Relaxed structures: Fd-3m LuRh2(111) on Fm-3m Au(111)

4 cells of LuRh2(111) on 13 of Au(111), with [01-1] along [3-41]; the film is strained by +0.3% and +0.3% in the plane and −0.1% along its normal. The learned potential PET-MAD placed the film on the substrate, for up to three pairs of terminations. DFT then relaxed up to 6 Å on each side of the interface, with the rest of the substrate held and the rest of the film rigid, and the same atoms of each slab alone.

The interface (65 Au, 24 Lu and 48 Rh atoms), relaxed in r2SCAN+rVV10:
137
Lattice="-2.9074 10.0714 0 -7.2684 -7.5535 0 0 0 35.84" pbc="T T F"
Au -7.267 -5.878 6.567
Au -5.813 -3.36 6.567
Au -7.267 -0.842 6.567
Au -4.359 -0.842 6.567
Au -1.452 -0.842 6.567
Au -8.721 1.676 6.567
Au -5.813 1.676 6.567
Au -2.906 1.676 6.567
Au -7.267 4.194 6.567
Au -4.359 4.194 6.567
Au -1.452 4.194 6.567
Au -5.813 6.711 6.567
Au -2.906 6.711 6.567
Au -5.814 -5.04 8.995
Au -7.268 -2.522 8.995
Au -4.361 -2.522 8.995
Au -8.722 -0.004 8.995
Au -5.814 -0.004 8.995
Au -2.907 -0.004 8.995
Au -7.268 2.514 8.995
Au -4.361 2.514 8.995
Au -1.454 2.514 8.995
Au -5.814 5.032 8.995
Au -2.907 5.032 8.995
Au -4.361 7.549 8.995
Au -2.907 10.067 8.995
Au -7.268 -4.196 11.366
Au -4.361 -4.196 11.366
Au -8.722 -1.679 11.366
Au -5.815 -1.679 11.366
Au -2.907 -1.679 11.366
Au -7.268 0.839 11.366
Au -4.361 0.839 11.366
Au -1.454 0.839 11.366
Au -8.722 3.357 11.366
Au -5.815 3.357 11.366
Au -2.907 3.357 11.366
Au -4.361 5.875 11.366
Au -2.907 8.393 11.366
Au -4.515 4.063 13.633
Au -4.298 -0.87 13.652
Au -8.637 1.745 13.669
Au -2.885 1.699 13.738
Au -1.327 4.134 13.674
Au -2.895 6.904 13.71
Au -5.763 -3.336 13.815
Au -7.343 -0.886 13.781
Au -5.795 1.57 13.812
Au -7.335 4.27 13.772
Au -5.718 6.714 13.755
Au -7.242 -5.893 13.903
Au -1.427 -0.766 13.99
Au -3.015 4.999 15.599
Au -5.833 -0.281 16.032
Au -4.123 -2.477 16.104
Au -3.132 0.148 16.145
Au -7.16 2.537 16.101
Au -5.918 5.038 16.142
Au -9.683 1.354 16.151
Au -1.76 2.515 16.218
Au -6.888 -3.265 16.441
Au -6.431 -6.034 16.722
Au -8.329 -1.018 16.774
Au -4.451 2.584 16.752
Au -4.381 7.176 16.897
Lu -1.324 -0.14 18.193
Lu -4.911 -4.074 18.277
Lu -2.97 4.8 18.328
Lu -6.588 1.017 18.375
Rh -4.367 -0.967 18.48
Rh -7.921 -4.727 18.648
Rh -5.882 3.942 18.641
Rh -2.294 7.899 18.701
Lu -7.207 -1.967 19.298
Lu -3.616 1.84 19.37
Lu -8.687 3.171 19.432
Lu -5.047 7.02 19.54
Rh -4.697 -2.493 20.734
Rh -2.906 -0.58 20.752
Rh -5.443 -0.013 20.805
Rh -8 0.632 20.823
Rh -1.07 1.299 20.778
Rh -6.167 2.527 20.849
Rh -1.804 3.801 20.816
Rh -4.373 4.414 20.805
Rh -2.545 6.328 20.813
Rh -6.53 -4.382 20.855
Rh -6.887 5.037 20.871
Rh -3.246 8.864 20.93
Lu -7.28 -1.849 22.487
Lu -3.645 1.938 22.518
Lu -8.729 3.195 22.553
Lu -5.092 6.974 22.593
Rh -5.074 -3.882 22.931
Rh -1.534 -0.124 22.934
Rh -6.526 1.053 22.94
Rh -2.923 4.861 22.932
Lu -8.004 -4.766 23.495
Lu -4.37 -0.989 23.495
Lu -9.457 0.27 23.495
Lu -5.823 4.047 23.495
Rh -7.285 -7.287 25.087
Rh -5.455 -5.38 25.093
Rh -3.651 -3.511 25.087
Rh -6.175 -2.883 25.09
Rh -8.739 -2.252 25.087
Rh -1.821 -1.603 25.093
Rh -6.909 -0.344 25.093
Rh -2.541 0.894 25.09
Rh -5.105 1.525 25.087
Rh -7.629 2.153 25.09
Rh -3.275 3.432 25.093
Rh -3.995 5.929 25.09
Lu -8 -4.767 26.748
Lu -4.366 -0.99 26.748
Lu -9.454 0.269 26.748
Lu -5.82 4.045 26.748
Rh -7.275 -1.828 27.169
Rh -3.641 1.948 27.169
Rh -8.729 3.207 27.169
Rh -5.095 6.984 27.169
Lu -5.093 -3.929 28.033
Lu -1.459 -0.153 28.033
Lu -6.547 1.106 28.033
Lu -2.913 4.883 28.033
Rh -6.925 -5.801 29.211
Rh -7.642 -3.314 29.213
Rh -3.291 -2.024 29.211
Rh -5.805 -1.407 29.215
Rh -8.379 -0.765 29.211
Rh -4.008 0.463 29.213
Rh -9.096 1.722 29.213
Rh -2.171 2.37 29.215
Rh -4.744 3.011 29.211
Rh -7.259 3.629 29.215
Rh -5.462 5.499 29.213
Rh -3.625 7.406 29.215

The strained slab of Fd-3m LuRh2(111) alone (24 Lu and 48 Rh atoms), relaxed in r2SCAN+rVV10:
72
Lattice="-2.9074 10.0714 0 -7.2684 -7.5535 0 0 0 24" pbc="T T F"
Lu -5.091 -3.946 6.538
Lu -1.46 -0.174 6.539
Lu -6.545 1.088 6.539
Lu -2.912 4.863 6.537
Rh -8.007 -4.755 6.852
Rh -4.37 -0.982 6.853
Rh -9.461 0.276 6.852
Rh -5.823 4.055 6.853
Lu -7.271 -1.841 7.668
Lu -3.635 1.936 7.67
Lu -8.724 3.196 7.668
Lu -5.088 6.97 7.669
Rh -6.553 -4.368 9.036
Rh -4.725 -2.47 9.027
Rh -2.919 -0.592 9.039
Rh -8.006 0.673 9.034
Rh -1.089 1.305 9.025
Rh -6.174 2.567 9.027
Rh -4.371 4.449 9.037
Rh -2.538 6.342 9.028
Rh -5.448 0.032 9.05
Rh -1.814 3.806 9.053
Rh -6.901 5.067 9.051
Rh -3.268 8.841 9.051
Lu -7.274 -1.838 10.777
Lu -3.641 1.939 10.778
Lu -8.728 3.197 10.777
Lu -5.094 6.974 10.778
Rh -5.095 -3.927 11.156
Rh -1.46 -0.15 11.155
Rh -6.549 1.109 11.155
Rh -2.914 4.886 11.156
Lu -8.002 -4.768 11.719
Lu -4.367 -0.992 11.719
Lu -9.455 0.267 11.719
Lu -5.821 4.044 11.719
Rh -7.283 -7.29 13.312
Rh -5.453 -5.383 13.318
Rh -3.649 -3.513 13.312
Rh -6.173 -2.886 13.314
Rh -8.737 -2.254 13.312
Rh -1.819 -1.606 13.318
Rh -6.907 -0.347 13.318
Rh -2.539 0.891 13.314
Rh -5.103 1.523 13.312
Rh -7.627 2.15 13.314
Rh -3.273 3.43 13.318
Rh -3.993 5.927 13.314
Lu -7.998 -4.77 14.973
Lu -4.364 -0.993 14.973
Lu -9.452 0.266 14.973
Lu -5.818 4.043 14.973
Rh -7.273 -1.831 15.393
Rh -3.639 1.946 15.393
Rh -8.727 3.205 15.393
Rh -5.093 6.982 15.393
Lu -5.091 -3.932 16.257
Lu -1.457 -0.155 16.257
Lu -6.545 1.104 16.257
Lu -2.911 4.881 16.257
Rh -6.923 -5.803 17.435
Rh -7.64 -3.316 17.438
Rh -3.289 -2.027 17.435
Rh -5.803 -1.409 17.439
Rh -8.377 -0.768 17.435
Rh -4.006 0.461 17.438
Rh -9.094 1.72 17.438
Rh -2.169 2.368 17.439
Rh -4.742 3.009 17.435
Rh -7.257 3.626 17.439
Rh -5.46 5.496 17.438
Rh -3.623 7.403 17.439

The interface (65 Au, 24 Lu and 48 Rh atoms), relaxed in r2SCAN+rVV10:
137
Lattice="-2.9074 10.0714 0 -7.2684 -7.5535 0 0 0 35.84" pbc="T T F"
Au -7.267 -5.878 6.511
Au -5.813 -3.36 6.511
Au -7.267 -0.842 6.511
Au -4.359 -0.842 6.511
Au -1.452 -0.842 6.511
Au -8.721 1.676 6.511
Au -5.813 1.676 6.511
Au -2.906 1.676 6.511
Au -7.267 4.194 6.511
Au -4.359 4.194 6.511
Au -1.452 4.194 6.511
Au -5.813 6.711 6.511
Au -2.906 6.711 6.511
Au -5.814 -5.04 8.939
Au -7.268 -2.522 8.939
Au -4.361 -2.522 8.939
Au -8.722 -0.004 8.939
Au -5.814 -0.004 8.939
Au -2.907 -0.004 8.939
Au -7.268 2.514 8.939
Au -4.361 2.514 8.939
Au -1.454 2.514 8.939
Au -5.814 5.032 8.939
Au -2.907 5.032 8.939
Au -4.361 7.549 8.939
Au -2.907 10.067 8.939
Au -7.268 -4.196 11.31
Au -4.361 -4.196 11.31
Au -8.722 -1.679 11.31
Au -5.815 -1.679 11.31
Au -2.907 -1.679 11.31
Au -7.268 0.839 11.31
Au -4.361 0.839 11.31
Au -1.454 0.839 11.31
Au -8.722 3.357 11.31
Au -5.815 3.357 11.31
Au -2.907 3.357 11.31
Au -4.361 5.875 11.31
Au -2.907 8.393 11.31
Au -5.806 6.822 13.648
Au -7.183 -5.916 13.685
Au -5.88 -3.402 13.686
Au -7.254 -0.898 13.725
Au -4.389 -0.834 13.661
Au -1.396 -0.804 13.73
Au -8.609 1.641 13.652
Au -2.893 1.634 13.657
Au -5.776 1.707 13.657
Au -1.53 4.125 13.651
Au -4.398 4.216 13.727
Au -7.253 4.286 13.687
Au -2.894 6.715 13.666
Au -7.587 -2.839 16.024
Au -4.803 -2.373 16.025
Au -1.369 2.04 16.02
Au -9.728 2.397 16.023
Au -6.907 2.824 16.023
Au -5.91 5.481 16.02
Au -8.618 -0.185 16.084
Au -3.019 -0.204 16.094
Au -5.917 0.195 16.082
Au -4.135 2.523 16.096
Au -3.094 5.047 16.085
Au -4.234 7.722 16.088
Au -5.811 -5.039 16.848
Rh -4.637 -0.689 18.343
Rh -2.626 8.217 18.346
Rh -3.948 -3.22 18.409
Rh -6.421 -2.543 18.434
Rh -0.414 0.726 18.429
Rh -2.902 1.358 18.357
Rh -5.543 1.824 18.354
Rh -8.066 2.536 18.415
Rh -1.05 3.216 18.396
Rh -6.217 4.312 18.414
Rh -1.735 5.741 18.36
Rh -4.323 6.2 18.363
Lu -2.178 -1.267 19.511
Lu -7.266 -0.004 19.53
Lu -3.626 3.768 19.525
Lu -5.812 -5.043 19.767
Rh -4.361 0.829 20.409
Rh -7.972 -2.885 20.462
Rh -9.507 2.083 20.461
Rh -5.764 5.822 20.461
Lu -5.048 -2.08 20.92
Lu -1.494 1.683 20.92
Lu -6.53 2.883 20.916
Lu -2.903 6.707 20.873
Rh -6.897 -4.004 22.533
Rh -3.256 -0.239 22.507
Rh -5.827 0.404 22.512
Rh -8.342 1.023 22.51
Rh -3.987 2.308 22.522
Rh -9.092 3.564 22.541
Rh -2.198 4.181 22.509
Rh -7.28 5.428 22.523
Rh -5.447 7.343 22.525
Rh -3.652 9.206 22.55
Rh -7.622 -1.461 22.557
Rh -4.714 4.792 22.551
Lu -5.084 -2.106 24.116
Lu -1.45 1.671 24.116
Lu -6.537 2.93 24.116
Lu -2.903 6.706 24.116
Rh -5.811 -5.042 24.673
Rh -2.177 -1.265 24.673
Rh -7.265 -0.006 24.673
Rh -3.631 3.771 24.673
Lu -7.992 -2.946 25.082
Lu -4.358 0.831 25.082
Lu -9.446 2.09 25.082
Lu -5.811 5.866 25.082
Rh -7.281 -5.468 26.793
Rh -5.438 -3.566 26.794
Rh -3.647 -1.691 26.793
Rh -6.167 -1.074 26.789
Rh -8.734 -0.432 26.793
Rh -1.804 0.211 26.794
Rh -6.892 1.47 26.794
Rh -2.533 2.702 26.789
Rh -5.1 3.345 26.793
Rh -7.62 3.961 26.789
Rh -3.258 5.247 26.794
Rh -3.986 7.738 26.789
Lu -7.992 -2.955 28.174
Lu -4.357 0.822 28.174
Lu -9.445 2.081 28.174
Lu -5.811 5.858 28.174
Rh -5.091 -2.111 28.978
Rh -1.457 1.665 28.978
Rh -6.545 2.924 28.978
Rh -2.911 6.701 28.978
Lu -5.816 -5.051 29.266
Lu -2.182 -1.274 29.266
Lu -7.269 -0.015 29.266
Lu -3.635 3.762 29.266

The strained slab of Fd-3m LuRh2(111) alone (24 Lu and 48 Rh atoms), relaxed in r2SCAN+rVV10:
72
Lattice="-2.9074 10.0714 0 -7.2684 -7.5535 0 0 0 24" pbc="T T F"
Rh -4.003 -3.146 6.571
Rh -6.525 -2.519 6.575
Rh -4.723 -0.643 6.576
Rh -0.368 0.63 6.571
Rh -2.891 1.257 6.575
Rh -5.456 1.889 6.571
Rh -7.979 2.516 6.575
Rh -1.089 3.134 6.576
Rh -6.176 4.392 6.576
Rh -1.822 5.666 6.571
Rh -4.345 6.293 6.575
Rh -2.542 8.169 6.576
Lu -5.813 -5.045 7.722
Lu -2.179 -1.268 7.722
Lu -7.267 -0.009 7.722
Lu -3.633 3.768 7.722
Rh -7.995 -2.948 8.639
Rh -4.361 0.828 8.639
Rh -9.449 2.087 8.639
Rh -5.815 5.864 8.639
Lu -5.085 -2.101 9.021
Lu -1.45 1.676 9.021
Lu -6.538 2.935 9.021
Lu -2.904 6.712 9.021
Rh -6.885 -4.008 10.699
Rh -7.624 -1.459 10.701
Rh -3.251 -0.231 10.699
Rh -5.835 0.41 10.701
Rh -8.339 1.027 10.699
Rh -3.989 2.318 10.701
Rh -9.077 3.577 10.701
Rh -2.201 4.187 10.701
Rh -4.705 4.804 10.699
Rh -7.289 5.446 10.701
Rh -5.443 7.354 10.701
Rh -3.654 9.223 10.701
Lu -5.084 -2.102 12.285
Lu -1.45 1.674 12.285
Lu -6.538 2.933 12.285
Lu -2.904 6.71 12.285
Rh -5.812 -5.038 12.842
Rh -2.178 -1.261 12.842
Rh -7.266 -0.002 12.842
Rh -3.631 3.774 12.842
Lu -7.993 -2.942 13.252
Lu -4.358 0.834 13.252
Lu -9.446 2.093 13.252
Lu -5.812 5.87 13.252
Rh -7.281 -5.464 14.962
Rh -5.439 -3.562 14.963
Rh -3.647 -1.687 14.962
Rh -6.167 -1.071 14.959
Rh -8.735 -0.428 14.962
Rh -1.804 0.215 14.963
Rh -6.892 1.474 14.963
Rh -2.533 2.706 14.959
Rh -5.101 3.348 14.962
Rh -7.621 3.965 14.959
Rh -3.258 5.25 14.963
Rh -3.987 7.742 14.959
Lu -7.992 -2.951 16.344
Lu -4.358 0.826 16.344
Lu -9.446 2.085 16.344
Lu -5.812 5.861 16.344
Rh -5.092 -2.108 17.148
Rh -1.458 1.669 17.148
Rh -6.545 2.928 17.148
Rh -2.911 6.705 17.148
Lu -5.816 -5.047 17.436
Lu -2.182 -1.27 17.436
Lu -7.27 -0.011 17.436
Lu -3.636 3.765 17.436

The interface (65 Au, 24 Lu and 48 Rh atoms), relaxed in r2SCAN+rVV10:
137
Lattice="-2.9074 10.0714 0 -7.2684 -7.5535 0 0 0 38.4" pbc="T T F"
Au -7.267 -5.878 7.309
Au -5.813 -3.36 7.309
Au -7.267 -0.842 7.309
Au -4.359 -0.842 7.309
Au -1.452 -0.842 7.309
Au -8.721 1.676 7.309
Au -5.813 1.676 7.309
Au -2.906 1.676 7.309
Au -7.267 4.194 7.309
Au -4.359 4.194 7.309
Au -1.452 4.194 7.309
Au -5.813 6.711 7.309
Au -2.906 6.711 7.309
Au -5.814 -5.04 9.737
Au -7.268 -2.522 9.737
Au -4.361 -2.522 9.737
Au -8.722 -0.004 9.737
Au -5.814 -0.004 9.737
Au -2.907 -0.004 9.737
Au -7.268 2.514 9.737
Au -4.361 2.514 9.737
Au -1.454 2.514 9.737
Au -5.814 5.032 9.737
Au -2.907 5.032 9.737
Au -4.361 7.549 9.737
Au -2.907 10.067 9.737
Au -7.268 -4.196 12.108
Au -4.361 -4.196 12.108
Au -8.722 -1.679 12.108
Au -5.815 -1.679 12.108
Au -2.907 -1.679 12.108
Au -7.268 0.839 12.108
Au -4.361 0.839 12.108
Au -1.454 0.839 12.108
Au -8.722 3.357 12.108
Au -5.815 3.357 12.108
Au -2.907 3.357 12.108
Au -4.361 5.875 12.108
Au -2.907 8.393 12.108
Au -4.377 -0.981 14.391
Au -5.646 1.53 14.443
Au -7.392 4.258 14.392
Au -1.282 4.288 14.405
Au -7.362 -5.957 14.499
Au -5.783 -3.365 14.526
Au -7.293 -0.693 14.492
Au -2.82 1.922 14.468
Au -4.588 4.157 14.456
Au -5.679 6.691 14.484
Au -1.453 -0.861 14.668
Au -8.746 1.699 14.696
Au -2.883 6.708 14.702
Au -3.37 0.332 16.523
Au -6.723 2.754 16.534
Au -2.95 4.401 16.527
Au -6.106 -5.109 16.803
Au -4.123 -2.752 16.809
Au -7.094 -2.175 16.805
Au -9.083 -0.405 17.405
Au -9.651 2.389 17.437
Au -4.479 8.056 17.409
Au -4.351 2.5 18.083
Au -1.209 3.279 18.248
Au -5.216 -0.563 18.275
Au -6.581 4.804 18.269
Lu -2.053 0.472 18.927
Lu -7.266 1.519 18.919
Lu -3.738 5.525 18.908
Lu -5.787 -3.366 19.075
Rh -9.749 2.289 20.438
Rh -9.107 -0.251 20.456
Rh -4.751 1.042 20.473
Rh -2.865 2.889 20.457
Rh -5.41 3.595 20.47
Rh -4.35 8.012 20.467
Rh -7.57 -5.253 20.605
Rh -8.371 -2.764 20.587
Rh -3.988 -1.437 20.609
Rh -6.548 -0.884 20.601
Rh -7.936 4.174 20.622
Rh -6.176 6.117 20.583
Lu -2.174 0.428 22.093
Lu -7.229 1.667 22.09
Lu -3.632 5.423 22.08
Lu -5.798 -3.367 22.184
Rh -6.531 -6.397 22.619
Rh -2.829 -2.5 22.62
Rh -8.052 -1.247 22.617
Rh -4.339 2.498 22.579
Lu -5.075 -0.43 23.136
Lu -1.447 3.335 23.127
Lu -6.519 4.592 23.131
Lu -2.894 8.371 23.081
Rh -6.163 -4.845 24.726
Rh -4.347 -2.956 24.726
Rh -6.891 -2.327 24.726
Rh -2.529 -1.068 24.726
Rh -7.617 0.191 24.726
Rh -0.713 0.821 24.726
Rh -3.257 1.45 24.726
Rh -5.801 2.08 24.726
Rh -8.345 2.709 24.726
Rh -3.983 3.967 24.726
Rh -2.167 5.856 24.726
Rh -4.71 6.485 24.726
Lu -5.073 -0.445 26.371
Lu -1.439 3.332 26.371
Lu -6.527 4.591 26.371
Lu -2.892 8.368 26.371
Rh -5.799 -3.378 26.854
Rh -2.165 0.399 26.854
Rh -7.253 1.658 26.854
Rh -3.619 5.434 26.854
Lu -6.527 -6.32 27.386
Lu -2.892 -2.543 27.386
Lu -7.98 -1.284 27.386
Lu -4.346 2.492 27.386
Rh -4.704 -4.426 28.98
Rh -7.254 -3.814 28.978
Rh -5.444 -1.91 28.987
Rh -1.07 -0.649 28.98
Rh -3.62 -0.037 28.978
Rh -6.157 0.61 28.98
Rh -8.708 1.222 28.978
Rh -1.81 1.867 28.987
Rh -6.897 3.126 28.987
Rh -2.523 4.387 28.98
Rh -5.073 4.999 28.978
Rh -3.263 6.903 28.987
Lu -6.526 -6.323 30.542
Lu -2.892 -2.547 30.542
Lu -7.98 -1.288 30.542
Lu -4.346 2.489 30.542
Rh -5.069 -0.443 31.056
Rh -1.435 3.334 31.056
Rh -6.522 4.593 31.056
Rh -2.888 8.37 31.056

The strained slab of Fd-3m LuRh2(111) alone (24 Lu and 48 Rh atoms), relaxed in r2SCAN+rVV10:
72
Lattice="-2.9074 10.0714 0 -7.2684 -7.5535 0 0 0 25.6" pbc="T T F"
Lu -5.826 -3.354 6.885
Lu -2.202 0.407 6.884
Lu -7.227 1.624 6.883
Lu -3.591 5.392 6.883
Rh -7.727 -5.366 8.217
Rh -8.222 -2.81 8.233
Rh -4.088 -1.575 8.223
Rh -6.544 -0.733 8.236
Rh -9.183 -0.326 8.219
Rh -4.598 0.977 8.234
Rh -9.632 2.238 8.214
Rh -2.908 3.041 8.236
Rh -5.547 3.464 8.222
Rh -7.99 4.349 8.229
Rh -6.006 6.024 8.212
Rh -4.353 8.121 8.231
Lu -5.795 -3.366 9.907
Lu -2.161 0.411 9.906
Lu -7.254 1.672 9.907
Lu -3.62 5.449 9.907
Rh -6.522 -6.311 10.292
Rh -2.887 -2.534 10.293
Rh -7.982 -1.277 10.296
Rh -4.349 2.503 10.297
Lu -5.072 -0.438 10.863
Lu -1.438 3.338 10.861
Lu -6.526 4.601 10.852
Lu -2.891 8.377 10.852
Rh -6.164 -4.84 12.431
Rh -4.348 -2.951 12.431
Rh -6.892 -2.322 12.431
Rh -2.53 -1.063 12.431
Rh -7.618 0.196 12.431
Rh -0.714 0.826 12.431
Rh -3.257 1.455 12.431
Rh -5.801 2.085 12.431
Rh -8.345 2.714 12.431
Rh -3.984 3.973 12.431
Rh -2.167 5.862 12.431
Rh -4.711 6.491 12.431
Lu -5.073 -0.439 14.076
Lu -1.439 3.338 14.076
Lu -6.527 4.596 14.076
Lu -2.893 8.373 14.076
Rh -5.8 -3.373 14.559
Rh -2.166 0.404 14.559
Rh -7.254 1.663 14.559
Rh -3.619 5.44 14.559
Lu -6.527 -6.314 15.092
Lu -2.893 -2.538 15.092
Lu -7.981 -1.279 15.092
Lu -4.347 2.498 15.092
Rh -4.704 -4.42 16.685
Rh -7.255 -3.808 16.683
Rh -5.444 -1.904 16.692
Rh -1.07 -0.644 16.685
Rh -3.62 -0.032 16.683
Rh -6.158 0.615 16.685
Rh -8.708 1.227 16.683
Rh -1.81 1.872 16.692
Rh -6.898 3.131 16.692
Rh -2.524 4.392 16.685
Rh -5.074 5.004 16.683
Rh -3.264 6.908 16.692
Lu -6.527 -6.318 18.248
Lu -2.892 -2.541 18.248
Lu -7.98 -1.282 18.248
Lu -4.346 2.495 18.248
Rh -5.069 -0.437 18.762
Rh -1.435 3.339 18.762
Rh -6.523 4.598 18.762
Rh -2.889 8.375 18.762
